Relaxed surfaces of Y2GaRu3 (R-3m)

Miller indices refer to the conventional cell with roughly a = 5.5 Å, c = 12.0 Å. A slab's termination, or an adsorbate's site, needn't be the most stable one. Unless it was free, the lattice is the bulk crystal's, which may come from another functional.

A (0001) slab (4 Ga, 12 Ru and 8 Y atoms), relaxed in RPBE:
24
Lattice="5.4752 0 0 0 9.4834 0 0 0 23.8489" pbc="T T F"
Ga 0 0.014 7.815
Y 2.738 1.539 8.214
Y 0 6.321 8.269
Ru 0 1.736 9.727
Ru 1.442 3.96 9.761
Ru 4.033 3.96 9.761
Ru 2.738 6.285 9.818
Ru 1.458 8.653 9.76
Ru 4.017 8.653 9.76
Y 0 6.32 11.378
Y 2.738 1.575 11.453
Ga 0 3.18 11.895
Ga 2.738 7.884 11.954
Y 0 0.005 12.396
Y 2.738 4.744 12.471
Ru 0 4.779 14.031
Ru 1.28 2.411 14.089
Ru 4.196 2.411 14.089
Ru 1.296 7.104 14.088
Ru 4.18 7.104 14.088
Ru 2.738 9.328 14.122
Y 0 0.042 15.635
Y 2.738 4.743 15.58
Ga 2.738 1.566 16.034

A (0001) slab with N added as an adsorbate (4 Ga, 1 N, 12 Ru and 8 Y atoms), relaxed in RPBE with the first 15 atoms held:
25
Lattice="5.4752 0 0 0 9.4834 0 0 0 23.8489" pbc="T T F"
Ga 0 0.016 6.565
Y 2.738 1.541 6.965
Y 0 6.323 7.019
Ru 0 1.736 8.477
Ru 1.442 3.961 8.512
Ru 4.034 3.961 8.512
Ru 1.458 8.655 8.51
Ru 4.018 8.655 8.51
Ru 2.738 6.285 8.568
Y 0 6.32 10.128
Y 2.738 1.576 10.203
Ga 0 3.18 10.645
Ga 2.738 7.884 10.704
Y 0 0.005 11.146
Y 2.738 4.744 11.22
Ru 4.196 2.304 12.812
Ru 1.308 2.412 12.844
Ru 0.177 4.719 12.769
Ru 4.075 7.174 12.814
Ru 2.805 9.434 12.839
Ru 1.419 7.057 12.896
N 5.366 6.304 14.005
Y 3.468 4.744 14.407
Y 0.146 9.353 14.374
Ga 2.781 1.592 14.816

A (0001) slab with N added as an adsorbate (4 Ga, 1 N, 12 Ru and 8 Y atoms), relaxed in RPBE with the first 15 atoms held:
25
Lattice="5.4752 0 0 0 9.4834 0 0 0 23.8489" pbc="T T F"
Ga 0 0.016 6.565
Y 2.738 1.541 6.965
Y 0 6.323 7.019
Ru 0 1.736 8.477
Ru 1.442 3.961 8.512
Ru 4.034 3.961 8.512
Ru 1.458 8.655 8.51
Ru 4.018 8.655 8.51
Ru 2.738 6.285 8.568
Y 0 6.32 10.128
Y 2.738 1.576 10.203
Ga 0 3.18 10.645
Ga 2.738 7.884 10.704
Y 0 0.005 11.146
Y 2.738 4.744 11.22
Ru 1.268 2.325 12.849
Ru 4.208 2.325 12.849
Ru 1.422 7.085 12.815
Ru 4.054 7.085 12.815
Ru 2.738 9.414 12.823
Ru 0 4.737 12.869
N 0 6.401 13.995
Y 2.738 4.485 14.356
Y 0 9.113 14.399
Ga 2.738 1.452 14.825
